Relaxed structures: P42/mnm IrO2(110) on P4/mmm MnGa(001)

2 cells of IrO2(110) on 5 of MnGa(001), with [1-10] along [120]; the film is strained by −2.1% and −2.2% in the plane and +1.0% along its normal. The learned potential PET-MAD placed the film on the substrate, for up to three pairs of terminations. DFT then relaxed up to 6 Å on each side of the interface, with the rest of the substrate held and the rest of the film rigid, and the same atoms of each slab alone.

The strained slab of P42/mnm IrO2(110) alone (16 Ir and 32 O atoms), relaxed in r2SCAN+rVV10:
48
Lattice="2.7659 5.5319 0 -5.5319 2.7659 0 0 0 25.6" pbc="T T F"
O -1.577 2.67 6.771
O -4.343 4.053 6.771
O 0.668 3.703 7.924
O -2.098 5.086 7.924
Ir -0.184 1.998 7.962
Ir -2.95 3.381 7.962
O 1.729 5.826 7.987
O -1.036 7.209 7.987
Ir -0.183 5.458 8.05
Ir -2.949 6.841 8.05
O -1.573 2.678 9.225
O -4.339 4.061 9.225
O -0.254 5.315 9.965
O -3.02 6.698 9.965
O -0.746 0.873 11.154
O -3.512 2.256 11.154
Ir -1.597 2.63 11.18
O 0.316 2.997 11.214
Ir -4.362 4.013 11.18
O -2.45 4.38 11.214
Ir 1.168 4.701 11.197
Ir -1.598 6.084 11.197
O -0.212 5.398 12.437
O -2.978 6.781 12.437
O -1.594 2.637 13.161
O -4.36 4.02 13.161
Ir -0.213 1.942 14.403
Ir -2.979 3.325 14.403
O 0.638 3.642 14.43
O -2.128 5.025 14.43
Ir -0.211 5.401 14.406
O 1.704 5.773 14.385
Ir -2.977 6.784 14.406
O -1.062 7.156 14.385
O -1.616 2.594 15.622
O -4.382 3.977 15.622
O -0.192 5.446 16.359
O -2.958 6.829 16.359
Ir -1.57 2.688 17.544
Ir -4.336 4.071 17.544
Ir 1.194 4.763 17.636
Ir -1.571 6.146 17.636
O -0.715 0.938 17.678
O -3.481 2.321 17.678
O 0.343 3.053 17.652
O -2.423 4.436 17.652
O -0.194 5.441 18.811
O -2.96 6.824 18.811
